Relaxed point defects in YTaPt6 (P4/mmm)

Each is one defect in a periodic cell, named by the atoms that it adds and removes. Nearby atoms may have rearranged, and its site needn't be the most stable one. Unless it was free, the lattice is the bulk crystal's, which may come from another functional.

One interstitial Ne atom (NePt48Ta8Y8), relaxed in r2SCAN with the lattice free:
65
Lattice="8.1405 8.0849 0 0 -8.0849 8.1233 16.2811 16.1698 -16.2465" pbc="T T T"
Pt 16.284 14.158 -14.094
Pt 18.31 16.188 -14.094
Pt 20.37 18.191 -14.103
Pt 22.4 20.217 -14.086
Ta 16.284 12.182 -12.203
Pt 14.266 14.149 -12.188
Pt 18.301 14.149 -12.188
Ta 16.284 16.114 -12.172
Ta 20.354 16.207 -12.188
Pt 18.414 18.191 -12.161
Pt 22.296 18.191 -12.214
Ta 20.354 20.175 -12.188
Pt 14.256 12.11 -10.282
Pt 16.284 14.14 -10.282
Pt 18.308 16.165 -10.29
Pt 20.338 18.191 -10.273
Pt 10.186 10.106 -8.126
Pt 13.901 10.106 -8.128
Ne 16.284 10.106 -8.119
Y 20.394 12.189 -8.126
Y 16.284 12.327 -8.127
Pt 18.316 14.157 -8.126
Y 20.314 16.109 -8.126
Pt 8.143 6.055 -5.971
Pt 10.167 8.08 -5.962
Pt 14.257 8.103 -5.971
Pt 12.197 10.106 -5.98
Pt 14.257 12.109 -5.971
Pt 18.31 12.109 -5.971
Pt 12.213 6.064 -5.925
Pt 16.284 10.106 -5.646
Pt 6.125 6.063 -4.065
Pt 10.161 6.063 -4.065
Ta 8.143 8.03 -4.08
Ta 12.214 8.122 -4.065
Pt 10.271 10.106 -4.091
Ta 12.214 12.09 -4.065
Ta 8.143 4.099 -4.049
Pt 14.153 10.106 -4.038
Pt 6.119 4.047 -2.167
Pt 10.167 4.047 -2.167
Pt 8.143 6.073 -2.158
Pt 12.213 6.064 -2.205
Pt 10.17 8.103 -2.159
Pt 14.259 8.08 -2.167
Pt 12.229 10.106 -2.15
Pt 16.284 10.106 -2.198
Y 8.143 0.037 -0.003
Pt 2.385 2.021 -0.004
Pt 6.1 2.021 -0.003
Y 8.143 4.006 -0.003
Y 12.173 4.104 -0.003
Pt 6.111 6.055 -0.003
Pt 10.175 6.055 -0.003
Pt 14.251 6.072 -0.003
Y 8.143 7.885 -0.004
Y 12.253 8.024 -0.003
Pt 4.073 -2.021 2.199
Pt 6.119 -0.005 2.161
Pt 8.143 2.021 2.192
Pt 10.167 4.047 2.161
Pt 8.143 2.021 5.646
Pt 4.073 -2.021 5.918
Pt 2.03 -4.06 5.964
Pt 6.116 0.018 5.964
